Relaxed crystal structures

ZnZr8N4 (I4/m), relaxed in r2SCAN+rVV10:
{"group": "I4/m", "cell": {"a": 11.28, "c": 3.285}, "sites": [["Zn", "2a", 0, 0, 0], ["Zr", "8h", 0.0415, 0.3398, 0], ["Zr", "8h", 0.3183, 0.3556, 0], ["N", "8h", 0.1546, 0.6834, 0]]}

Zr2PbN (P63/mmc), relaxed in r2SCAN+rVV10:
{"group": "P6_3/mmc", "cell": {"a": 3.331, "c": 14.75}, "sites": [["Zr", "4f", "1/3", "2/3", 0.5832], ["Pb", "2c", "1/3", "2/3", 0.25], ["N", "2a", 0, 0, 0]]}

ScZr2N3 (Immm), relaxed in r2SCAN+rVV10:
{"group": "Immm", "cell": {"a": 3.211, "b": 4.541, "c": 9.665}, "sites": [["Sc", "2a", 0, 0, 0], ["Zr", "4i", 0, 0, 0.3355], ["N", "2d", 0.5, 0, 0.5], ["N", "4j", 0.5, 0, 0.1643]]}

ScZr2N3 (P-3m1), relaxed in r2SCAN+rVV10:
{"group": "P-3m1", "cell": {"a": 3.214, "c": 7.886}, "sites": [["Sc", "1a", 0, 0, 0], ["Zr", "2d", "1/3", "2/3", 0.3325], ["N", "1b", 0, 0, 0.5], ["N", "2d", "1/3", "2/3", 0.8354]]}

Zr15N16 (P-1), relaxed in r2SCAN+rVV10:
{"group": "P-1", "cell": {"a": 5.598, "b": 8.535, "c": 8.533, "alpha": 106.55, "beta": 90.06, "gamma": 102.64}, "sites": [["Zr", "1a", 0, 0, 0], ["Zr", "2i", 0.0596, 0.6797, 0.122], ["Zr", "2i", 0.144, 0.3766, 0.2454], ["Zr", "2i", 0.1894, 0.0609, 0.3734], ["Zr", "2i", 0.2454, 0.751, 0.5064], ["Zr", "2i", 0.314, 0.4386, 0.6327], ["Zr", "2i", 0.3787, 0.1354, 0.7563], ["Zr", "2i", 0.4305, 0.8054, 0.8784], ["N", "1f", 0.5, 0, 0.5], ["N", "1g", 0, 0.5, 0.5], ["N", "2i", 0.0616, 0.1882, 0.6255], ["N", "2i", 0.1222, 0.8763, 0.7537], ["N", "2i", 0.1732, 0.5648, 0.8704], ["N", "2i", 0.2442, 0.2443, 0], ["N", "2i", 0.3108, 0.9372, 0.1246], ["N", "2i", 0.3688, 0.6295, 0.2593], ["N", "2i", 0.4423, 0.3122, 0.3765]]}

Zr15N16 (P-1), relaxed in PBEsol:
{"group": "P-1", "cell": {"a": 5.568, "b": 8.488, "c": 8.487, "alpha": 106.55, "beta": 90.05, "gamma": 102.64}, "sites": [["Zr", "1a", 0, 0, 0], ["Zr", "2i", 0.0597, 0.6803, 0.122], ["Zr", "2i", 0.1421, 0.3764, 0.246], ["Zr", "2i", 0.1893, 0.0611, 0.3736], ["Zr", "2i", 0.2457, 0.7513, 0.5058], ["Zr", "2i", 0.3139, 0.4385, 0.632], ["Zr", "2i", 0.3783, 0.1344, 0.7558], ["Zr", "2i", 0.4313, 0.8061, 0.8781], ["N", "1f", 0.5, 0, 0.5], ["N", "1g", 0, 0.5, 0.5], ["N", "2i", 0.062, 0.1883, 0.6256], ["N", "2i", 0.1224, 0.8762, 0.7537], ["N", "2i", 0.1743, 0.5645, 0.8708], ["N", "2i", 0.245, 0.2451, 0.0002], ["N", "2i", 0.311, 0.9371, 0.1245], ["N", "2i", 0.3694, 0.629, 0.2585], ["N", "2i", 0.4422, 0.3123, 0.3763]]}

Zr4AlN2 (Cmcm), relaxed in r2SCAN+rVV10:
{"group": "Cmcm", "cell": {"a": 3.365, "b": 11.225, "c": 11.67}, "sites": [["Zr", "4a", 0, 0, 0], ["Zr", "4c", 0, 0.4178, 0.25], ["Zr", "8f", 0, 0.2616, 0.6041], ["Al", "4c", 0, 0.1094, 0.25], ["N", "8f", 0, 0.3672, 0.0611]]}

ScZr7N8 (C2/m), relaxed in r2SCAN+rVV10:
{"group": "C2/m", "cell": {"a": 11.184, "b": 6.457, "c": 5.592, "beta": 109.47}, "sites": [["Sc", "2a", 0, 0, 0], ["Zr", "2b", 0, 0.5, 0], ["Zr", "4e", 0.25, 0.25, 0], ["Zr", "4i", 0.2492, 0, 0.4961], ["Zr", "4h", 0, 0.2492, 0.5], ["N", "8j", 0.1239, 0.2483, 0.2478], ["N", "4i", 0.8758, 0, 0.2477], ["N", "4i", 0.3752, 0, 0.25]]}
